Relaxed surfaces of Tb3Ir2Ge3 (Cmcm)

Miller indices refer to the conventional cell with roughly a = 4.3 Å, b = 10.5 Å, c = 14.3 Å. A slab's termination, or an adsorbate's site, needn't be the most stable one. Unless it was free, the lattice is the bulk crystal's, which may come from another functional.

A (001) slab (6 Ge, 4 Ir and 6 Tb atoms), relaxed in RPBE with the first 11 atoms held:
16
Lattice="4.3589 0 0 2.1794 5.3175 0 0 0 27.8476" pbc="T T F"
Tb 4.359 4.169 6.559
Ge 4.359 1.029 6.703
Ir 2.179 2.141 7.155
Ge 2.179 4.129 8.658
Ir 4.359 3.189 9.52
Tb 2.179 0.899 9.629
Ge 4.359 1.683 11.659
Tb 2.179 3.814 11.659
Tb 2.179 0.899 13.689
Ir 4.359 3.189 13.798
Ge 2.179 3.976 14.771
Ge 4.359 1.36 15.76
Ir 2.179 2.104 16.777
Tb 4.359 4.478 16.901
Tb 4.359 1.572 18.806
Ge 2.179 3.716 18.842

A (001) slab (6 Ge, 4 Ir and 6 Tb atoms), relaxed in RPBE with the first 10 atoms held:
16
Lattice="4.3589 0 0 2.1794 5.3175 0 0 0 27.8476" pbc="T T F"
Tb 4.359 1.566 6.52
Ge 2.179 3.71 6.494
Tb 4.359 4.468 8.44
Ir 2.179 2.098 8.557
Ge 4.359 1.341 9.552
Ge 2.179 3.976 10.577
Ir 4.359 3.189 11.55
Tb 2.179 0.899 11.659
Ge 4.359 1.683 13.689
Tb 2.179 3.814 13.689
Tb 2.179 0.819 15.632
Ir 4.359 3.011 16.065
Ge 2.179 4.151 16.615
Ir 2.179 2.152 18.097
Ge 4.359 1.053 18.357
Tb 4.359 4.138 18.794

A (001) slab with CO added as an adsorbate (1 C, 12 Ge, 8 Ir, 1 O and 12 Tb atoms), relaxed in RPBE with the first 20 atoms held:
34
Lattice="2.1794 5.3175 0 -6.5383 5.3175 0 0 0 27.8476" pbc="T T F"
Tb 0 1.566 6.52
Ge -2.179 3.71 6.494
Tb -2.179 6.883 6.52
Ge -4.359 9.028 6.494
Tb -4.359 4.468 8.44
Tb 0 4.468 8.44
Ir -2.179 2.098 8.557
Ir -4.359 7.416 8.557
Ge 0 1.341 9.552
Ge -2.179 6.659 9.552
Ge -2.179 3.976 10.577
Ge -4.359 9.294 10.577
Ir 0 3.189 11.55
Ir -2.179 8.506 11.55
Tb -4.359 6.216 11.659
Tb 0 6.216 11.659
Ge 0 1.683 13.689
Tb -2.179 3.814 13.689
Ge -2.179 7.001 13.689
Tb -4.359 9.131 13.689
Tb 0.004 6.142 15.606
Tb -4.391 6.212 15.706
Ir -2.17 8.475 15.908
Ir -0.025 3.038 16.023
Ge -2.192 4.262 16.616
Ge -4.374 9.283 16.775
Ir -2.219 2.25 18.021
Ge -2.254 6.574 17.997
Ge -0.044 1.13 18.054
Tb -0.073 4.214 18.811
Tb -4.389 4.241 18.855
Ir -4.444 7.487 18.865
C -4.404 8.032 20.623
O -4.371 8.335 21.772

A (001) slab with CO added as an adsorbate (1 C, 12 Ge, 8 Ir, 1 O and 12 Tb atoms), relaxed in RPBE with the first 20 atoms held:
34
Lattice="2.1794 5.3175 0 -6.5383 5.3175 0 0 0 27.8476" pbc="T T F"
Tb 0 1.566 6.52
Ge -2.179 3.71 6.494
Tb -2.179 6.883 6.52
Ge -4.359 9.028 6.494
Tb -4.359 4.468 8.44
Tb 0 4.468 8.44
Ir -2.179 2.098 8.557
Ir -4.359 7.416 8.557
Ge 0 1.341 9.552
Ge -2.179 6.659 9.552
Ge -2.179 3.976 10.577
Ge -4.359 9.294 10.577
Ir 0 3.189 11.55
Ir -2.179 8.506 11.55
Tb -4.359 6.216 11.659
Tb 0 6.216 11.659
Ge 0 1.683 13.689
Tb -2.179 3.814 13.689
Ge -2.179 7.001 13.689
Tb -4.359 9.131 13.689
Tb -4.356 6.138 15.588
Tb -0.006 6.177 15.651
Ir -0.015 3.048 16.1
Ir -2.17 8.317 16.112
Ge -2.2 4.142 16.625
Ge -4.35 9.518 16.569
Ge -2.194 6.45 18.024
Ge -0.017 1.153 18.108
Ir -4.374 7.553 18.057
Ir -2.203 2.344 18.467
Tb 0.077 4.269 18.811
Tb -4.508 4.347 18.865
C -2.568 3.019 20.132
O -3.073 3.554 21.092

A (001) slab (12 Ge, 8 Ir and 12 Tb atoms), relaxed in RPBE with the first 20 atoms held:
32
Lattice="2.1794 5.3175 0 -6.5383 5.3175 0 0 0 27.8476" pbc="T T F"
Tb 0 1.566 6.52
Ge -2.179 3.71 6.494
Tb -2.179 6.883 6.52
Ge -4.359 9.028 6.494
Tb -4.359 4.468 8.44
Tb 0 4.468 8.44
Ir -2.179 2.098 8.557
Ir -4.359 7.416 8.557
Ge 0 1.341 9.552
Ge -2.179 6.659 9.552
Ge -2.179 3.976 10.577
Ge -4.359 9.294 10.577
Ir 0 3.189 11.55
Ir -2.179 8.506 11.55
Tb -4.359 6.216 11.659
Tb 0 6.216 11.659
Ge 0 1.683 13.689
Tb -2.179 3.814 13.689
Ge -2.179 7.001 13.689
Tb -4.359 9.131 13.689
Tb -4.36 6.138 15.629
Tb 0.001 6.14 15.63
Ir 0 3.015 16.063
Ir -2.18 8.331 16.065
Ge -2.179 4.16 16.61
Ge -4.359 9.477 16.61
Ir -2.18 2.166 18.098
Ir -4.36 7.482 18.095
Ge -0.001 1.068 18.317
Ge -2.181 6.386 18.313
Tb -4.362 4.147 18.784
Tb -0.001 4.148 18.786
